Relaxed structures: P3221 SiO2(01-11) on P42/mcm AgTaF6(102)

2 cells of SiO2(01-11) on 1 of AgTaF6(102), with [2-1-10] along [010]; the film is strained by +1.6% and −0.8% in the plane and −0.2% along its normal. The learned potential PET-MAD placed the film on the substrate, for up to three pairs of terminations. DFT then relaxed up to 6 Å on each side of the interface, with the rest of the substrate held and the rest of the film rigid, and the same atoms of each slab alone.

The strained slab of P3221 SiO2(01-11) alone (72 O and 36 Si atoms), relaxed in r2SCAN+rVV10:
108
Lattice="4.9509 0 0 0 13.5685 0 0 0 32" pbc="T T F"
O 2.085 4.036 6.649
O 4.563 10.822 6.649
O 0.404 6.16 7.373
O 2.88 12.944 7.372
O 0.923 1.22 7.664
Si 1.333 4.827 7.715
O 3.399 8.004 7.665
Si 3.81 11.612 7.715
Si 4.846 2.343 8.07
Si 2.37 9.127 8.071
Si 2.336 0.599 8.21
O 3.376 1.847 8.183
Si 4.811 7.383 8.21
O 0.9 8.632 8.184
O 0.149 3.826 8.462
O 2.626 10.611 8.461
O 2.162 5.318 9.074
O 4.637 12.103 9.074
O 2.118 0.276 9.78
O 4.593 7.06 9.78
Si 2.233 4.913 10.618
Si 4.708 11.697 10.618
O 0.31 1.967 10.666
O 2.786 8.752 10.666
O 3.251 3.666 10.882
O 0.776 10.45 10.882
Si 1.221 0.648 11.06
Si 3.697 7.432 11.06
O 0.791 4.515 11.221
O 3.267 11.299 11.221
Si 4.713 3.31 11.459
O 2.73 6.21 11.455
Si 2.237 10.094 11.459
O 0.254 12.995 11.455
O 2.187 0.923 12.314
O 4.663 7.707 12.314
O 4.662 3.027 13.052
O 2.187 9.812 13.052
Si 2.231 0.658 13.908
Si 4.706 7.442 13.908
O 2.777 4.541 14.05
O 0.301 11.326 14.05
O 0.753 6.205 14.213
O 3.228 12.989 14.213
Si 3.724 3.265 14.34
Si 1.249 10.05 14.34
O 0.754 0.323 14.465
O 3.229 7.107 14.465
O 2.783 1.986 14.634
O 0.307 8.77 14.634
Si 2.229 5.873 14.771
Si 4.705 12.657 14.771
O 4.663 3.506 15.628
O 2.187 10.29 15.628
O 2.187 5.611 16.366
O 4.662 12.395 16.366
Si 4.706 3.241 17.223
Si 2.231 10.025 17.223
O 2.777 0.34 17.364
O 0.301 7.125 17.364
O 0.753 2.004 17.527
O 3.228 8.789 17.527
Si 1.249 5.849 17.655
Si 3.724 12.633 17.655
O 3.229 2.906 17.78
O 0.754 9.691 17.78
O 0.307 4.569 17.948
O 2.783 11.354 17.948
Si 2.229 1.672 18.086
Si 4.705 8.457 18.086
O 2.187 6.089 18.943
O 4.663 12.874 18.943
O 2.187 1.41 19.681
O 4.662 8.194 19.681
O 0.208 2.867 20.502
Si 2.266 5.779 20.519
O 2.684 9.651 20.502
Si 4.742 12.564 20.519
O 3.335 4.627 20.717
O 0.859 11.412 20.717
Si 1.254 1.734 20.935
Si 3.73 8.519 20.935
O 0.826 5.415 21.104
O 3.301 12.2 21.104
Si 4.738 4.18 21.37
Si 2.262 10.964 21.37
O 0.345 0.349 21.463
O 2.82 7.133 21.463
O 2.183 2.21 22.124
O 4.659 8.994 22.124
O 4.685 3.773 22.897
O 2.209 10.557 22.897
Si 0.003 0.085 23.383
Si 2.479 6.869 23.383
O 3.453 0.521 23.549
O 2.737 5.327 23.457
O 0.978 7.305 23.549
O 0.262 12.111 23.457
Si 2.414 1.757 23.682
Si 4.889 8.541 23.682
O 0.996 1.097 24.097
O 3.471 7.881 24.097
Si 3.83 4.294 24.25
Si 1.354 11.079 24.25
O 2.898 2.965 24.572
O 0.422 9.75 24.572
O 4.651 4.958 25.358
O 2.176 11.742 25.358
